Ti2ZnGa3 (R-3m)

Ti2ZnGa3 was modelled from Zr2ZnGa3 (R-3m; itself a constructed crystal) by replacing Zr by Ti.

r2SCAN: meta-GGA DFT (our DFT code), gave the structure
PBEsol: plane-wave DFT (our DFT code), relaxed for itself

Computing times, on virtual CPUs of a shared AMD EPYC server
Method | k-points | One run
r2SCAN (our DFT code) | 10×10×10 | 63 s on 1 CPU
PBEsol (our DFT code) | 10×10×10 | 34 s on 1 CPU
r2SCAN+SOC (our DFT code) | 10×10×10 | 70 s on 2 CPUs
HSE06 (our DFT code) | 8×8×8 | 43 s on 6 CPUs
HSE12s+SOC (our DFT code) | 8×8×8 | 2.8 min on 16 CPUs
PBEsol+DMFT (w2dynamics) | 10×10×10 | not given
One run is the wall time to compute the 6-atom cell from scratch, at fixed geometry with those k-points, plus any analysis of its bands, orbitals and charges, which differs between methods. DMFT's k-points and times are for primitive cells, which can have fewer atoms, and one run covers its bands and all the iterations of its loop.

The plasma energy is the unscreened one, from the bands' slopes on the Fermi surface, which was sampled on a fine grid of its own, and not on the k-mesh. It is not the plasmon's energy, which is shifted by transitions between bands. Among metals that have been measured, Drude fits to optical data mostly come within 10% of such values for simple and noble metals. They are up to about 40% lower for transition metals and their compounds, and lower still for strongly correlated ones. The mean over directions is a root mean square. The resistivity is only the part that phonons cause in a perfect, ordered crystal, by the Boltzmann equation with harmonic phonons and no thermal expansion. In tests, half of 74 compounds measured 1.1 to 2 times r2SCAN's value, or 1.2 to 2.1 times PBEsol's, in part from their defects. A quarter measured more, carbides often several times as much, and a few about a third less than was computed. The mean over directions is the inverse of the mean conductivity, and is near a polycrystal's value.

Property | Method and value
Formation energy (eV/atom) | r2SCAN gives −0.368, PBEsol gives −0.362
Volume per atom (Å³) | r2SCAN gives 15.07, PBEsol gives 14.85
Resistivity from phonons at 300 K (mean over directions), in μΩ cm | r2SCAN gives 30.8, PBEsol gives 33.1
Drude plasma energy (mean over directions), in eV | r2SCAN gives 2.59, PBEsol gives 2.37

It has no band gap in r2SCAN, and the states at the Fermi level are mainly Ti d. It has none in HSE06 or HSE12s+SOC either. VdW-DF2 in the program VASP disagrees on the formation energy, giving −0.051 eV/atom. Dynamical mean-field theory (PBEsol+DMFT in w2dynamics; U = 3.7 eV and J = 0.57 eV on Ti d) describes the paramagnet at 600 K. Such results depend on U and J. The paramagnet is a Fermi liquid. It has a mass enhancement of 1.2 and no large unscreened d moment.

At 0 K, r2SCAN finds no imaginary vibration in a supercell of 48 atoms, though the machine-learned potential PET-MAD-S 1.6 finds a vibration that is very soft or unstable.

The crystal is trigonal (R-3m). Its primitive cell in JSON:
{"lattice_angstrom": [[2.5416, 1.4674, 4.0398], [-2.5416, 1.4674, 4.0398], [0.0, -2.9348, 4.0398]], "species": ["Zn", "Ga", "Ga", "Ga", "Ti", "Ti"], "fractional": [[0.0, 0.0, 0.0], [0.0, 0.0, 0.5], [0.5, 0.0, 0.0], [0.0, 0.5, 0.0], [0.3763, 0.3763, 0.3763], [0.6237, 0.6237, 0.6237]]}